Relaxed crystal structures

CaIn2As2 (R-3m), relaxed in r2SCAN+rVV10:
{"group": "R-3m", "cell": {"a": 4.161, "c": 26.51}, "sites": [["Ca", "3a", 0, 0, 0], ["In", "6c", 0, 0, 0.4476], ["As", "6c", 0, 0, 0.265]]}

MgIn2As2 (R-3m), relaxed in r2SCAN+rVV10:
{"group": "R-3m", "cell": {"a": 4.052, "c": 25.897}, "sites": [["Mg", "3a", 0, 0, 0], ["In", "6c", 0, 0, 0.4461], ["As", "6c", 0, 0, 0.2715]]}

TlInAs2 (Cmmm), relaxed in r2SCAN+rVV10:
{"group": "Cmmm", "cell": {"a": 10.538, "b": 10.718, "c": 4.361}, "sites": [["In", "4g", 0.1782, 0, 0], ["As", "4h", 0.3167, 0, 0.5], ["As", "4i", 0, 0.1768, 0], ["Tl", "4j", 0, 0.3203, 0.5]]}

BaIn2Ge2As2 (R-3m), relaxed in r2SCAN+rVV10:
{"group": "R-3m", "cell": {"a": 4.218, "c": 37.814}, "sites": [["Ba", "3a", 0, 0, 0], ["Ge", "6c", 0, 0, 0.1764], ["In", "6c", 0, 0, 0.2459], ["As", "6c", 0, 0, 0.3905]]}

SrIn2Ge2As2 (R-3m), relaxed in r2SCAN+rVV10:
{"group": "R-3m", "cell": {"a": 4.167, "c": 37.062}, "sites": [["Sr", "3a", 0, 0, 0], ["Ge", "6c", 0, 0, 0.1769], ["In", "6c", 0, 0, 0.2477], ["As", "6c", 0, 0, 0.387]]}

LiInGeAs (R-3m), relaxed in r2SCAN+rVV10:
{"group": "R-3m", "cell": {"a": 4.125, "c": 36.62}, "sites": [["Li", "6c", 0, 0, 0.3107], ["Ge", "6c", 0, 0, 0.1559], ["In", "6c", 0, 0, 0.0843], ["As", "6c", 0, 0, 0.3835]]}

BaIn2Sn2As2 (R-3m), relaxed in r2SCAN+rVV10:
{"group": "R-3m", "cell": {"a": 4.416, "c": 38.907}, "sites": [["Ba", "3a", 0, 0, 0], ["Sn", "6c", 0, 0, 0.1801], ["In", "6c", 0, 0, 0.2517], ["As", "6c", 0, 0, 0.3871]]}

BaIn2Ge2As2 (P-3m1), relaxed in r2SCAN+rVV10:
{"group": "P-3m1", "cell": {"a": 4.2, "c": 12.687}, "sites": [["Ba", "1a", 0, 0, 0], ["As", "2d", "1/3", "2/3", 0.1709], ["In", "2d", "1/3", "2/3", 0.7377], ["Ge", "2d", "1/3", "2/3", 0.53]]}

NaInGeAs (R-3m), relaxed in r2SCAN+rVV10:
{"group": "R-3m", "cell": {"a": 4.224, "c": 39.019}, "sites": [["Na", "6c", 0, 0, 0.3087], ["Ge", "6c", 0, 0, 0.1571], ["In", "6c", 0, 0, 0.0898], ["As", "6c", 0, 0, 0.3931]]}

BaIn2Ge2As2 (R-3m), relaxed in r2SCAN:
{"group": "R-3m", "cell": {"a": 4.234, "c": 38.066}, "sites": [["Ba", "3a", 0, 0, 0], ["Ge", "6c", 0, 0, 0.1766], ["In", "6c", 0, 0, 0.2459], ["As", "6c", 0, 0, 0.3906]]}

BaIn2Ge2As2 (Cmcm), relaxed in r2SCAN+rVV10:
{"group": "Cmcm", "cell": {"a": 4.19, "b": 11.452, "c": 16.361}, "sites": [["Ba", "4c", 0, 0.2577, 0.25], ["In", "8f", 0, 0.025, 0.5841], ["Ge", "8f", 0, 0.2492, 0.5437], ["As", "8f", 0, 0.4103, 0.6448]]}

BaIn2Ge2As2 (R3m), relaxed in r2SCAN+rVV10:
{"group": "R3m", "cell": {"a": 4.246, "c": 37.451}, "sites": [["Ba", "3a", 0, 0, 0], ["As", "3a", 0, 0, 0.3934], ["In", "3a", 0, 0, 0.7557], ["As", "3a", 0, 0, 0.8251], ["In", "3a", 0, 0, 0.1833], ["Ge", "3a", 0, 0, 0.2537], ["Ge", "3a", 0, 0, 0.6101]]}
